Relaxed structures from a DFT study of one Na atom on free-standing pristine monolayer 1T-HfS2

They can include metastable forms and reference structures, such as a clean host or a free molecule. Learned potentials proposed many of the starting structures, and made any amorphous part.

A slab (Hf16NaS32, net moment 1 μB), relaxed in r2SCAN+rVV10:
49
Lattice="14.5334 0 0 -7.2667 12.5863 0 0 0 17" pbc="T T F"
S 0.929 2.626 6.169
S 4.56 2.634 6.224
S 8.161 2.631 6.21
S 11.786 2.632 6.193
S -0.909 5.767 6.202
S 2.736 5.764 6.218
S 6.36 5.752 6.218
S 9.98 5.764 6.221
S -2.728 8.917 6.194
S 0.91 8.919 6.208
S 4.55 8.895 6.173
S 8.171 8.896 6.191
S -4.528 12.078 6.181
S -0.908 12.076 6.22
S 2.707 12.081 6.187
S 6.362 12.063 6.159
Hf 4.516 11.002 7.548
Hf -0.908 1.602 7.55
Hf 2.75 1.592 7.627
Hf 9.955 1.593 7.634
Hf -2.729 4.73 7.641
Hf 0.908 4.731 7.641
Hf 6.353 7.83 7.63
Hf -4.537 7.863 7.644
Hf -0.913 7.868 7.635
Hf 2.717 7.863 7.641
Hf -6.34 11 7.551
Hf -2.72 11.015 7.641
Hf 0.896 11.01 7.643
Hf 6.356 1.573 7.679
Hf 4.536 4.719 7.674
Hf 8.175 4.723 7.68
S 0.895 0.519 9.053
S 4.524 0.519 9.105
S 8.183 0.517 9.093
S 11.82 0.515 9.066
S -0.912 3.646 9.059
S 2.712 3.663 9.095
S 6.352 3.672 9.111
S 10.001 3.664 9.099
S -2.727 6.818 9.082
S 0.905 6.817 9.093
S 4.539 6.83 9.09
S 8.168 6.832 9.107
S -4.569 9.978 9.06
S -0.911 9.964 9.087
S 2.743 9.977 9.058
S 6.355 9.979 9.057
Na 6.36 12.063 10.841

A slab (Hf16NaS32, net moment 1 μB), relaxed in r2SCAN+rVV10:
49
Lattice="14.5334 0 0 -7.2667 12.5863 0 0 0 17" pbc="T T F"
S 0.94 2.642 6.114
S 11.768 2.647 6.138
S 6.356 12.021 6.128
S 4.555 2.643 6.202
S 8.157 2.64 6.186
S -0.915 5.767 6.189
S 2.746 5.775 6.194
S 6.354 5.771 6.229
S 9.966 5.774 6.196
S -2.736 8.912 6.185
S 0.911 8.913 6.199
S 4.546 8.894 6.186
S 8.164 8.894 6.204
S -4.551 12.064 6.189
S -0.912 12.071 6.191
S 2.722 12.066 6.191
Hf -0.907 1.576 7.417
Hf 2.75 1.582 7.594
Hf 6.36 1.575 7.647
Hf 9.96 1.584 7.601
Hf 0.928 4.745 7.593
Hf 11.783 4.74 7.602
Hf -4.542 7.868 7.648
Hf -0.912 7.873 7.623
Hf 2.724 7.871 7.646
Hf -2.721 11.013 7.623
Hf 0.902 11.011 7.62
Hf 4.534 10.986 7.598
Hf 8.179 10.983 7.599
Hf 4.548 4.724 7.665
Hf 8.166 4.727 7.666
Hf 6.355 7.855 7.666
S 0.874 0.547 9.016
S 11.846 0.545 9.028
S -0.907 3.628 9.021
S 4.524 0.527 9.077
S 8.19 0.523 9.066
S 2.703 3.659 9.062
S 6.356 3.664 9.105
S 10.015 3.659 9.067
S -2.716 6.804 9.067
S 0.902 6.801 9.077
S 4.535 6.82 9.098
S 8.18 6.821 9.114
S -4.551 9.978 9.071
S -0.907 9.964 9.064
S 2.732 9.977 9.071
S 6.359 9.99 9.065
Na -0.908 1.572 10.886

A slab (Hf16NaS32, net moment 1 μB), relaxed in r2SCAN+rVV10:
49
Lattice="14.5334 0 0 -7.2667 12.5863 0 0 0 17" pbc="T T F"
S 0.835 2.627 6.141
S 4.536 2.621 6.115
S -4.577 11.999 6.144
S 8.153 2.621 6.204
S 11.755 2.619 6.188
S 2.682 5.742 6.195
S 9.952 5.746 6.233
S -0.969 5.752 6.211
S 6.346 5.752 6.204
S -2.77 8.874 6.21
S 0.861 8.889 6.19
S 4.508 8.89 6.201
S 8.144 8.873 6.189
S -0.954 12.04 6.194
S 2.686 12.048 6.2
S 6.32 12.042 6.194
Hf 2.688 1.557 7.423
Hf 6.348 1.561 7.598
Hf 9.954 1.551 7.649
Hf 13.557 1.563 7.604
Hf 0.848 4.721 7.611
Hf 4.526 4.722 7.597
Hf 2.687 7.852 7.629
Hf -2.758 10.966 7.611
Hf 0.875 10.991 7.627
Hf 4.5 10.991 7.625
Hf 8.13 10.963 7.604
Hf 8.146 4.705 7.671
Hf 11.762 4.705 7.672
Hf -0.947 7.847 7.657
Hf 6.32 7.849 7.65
Hf 9.953 7.837 7.671
S 0.904 0.526 9.035
S 4.468 0.529 9.024
S 2.69 3.61 9.024
S 8.12 0.508 9.083
S 11.783 0.503 9.071
S -0.926 3.637 9.074
S 6.298 3.638 9.068
S 9.951 3.642 9.104
S -2.759 6.8 9.122
S 0.878 6.784 9.076
S 4.498 6.781 9.083
S 8.129 6.799 9.105
S 2.688 9.946 9.07
S -4.582 9.969 9.074
S -0.954 9.959 9.074
S 6.325 9.957 9.071
Na 2.67 1.545 10.885
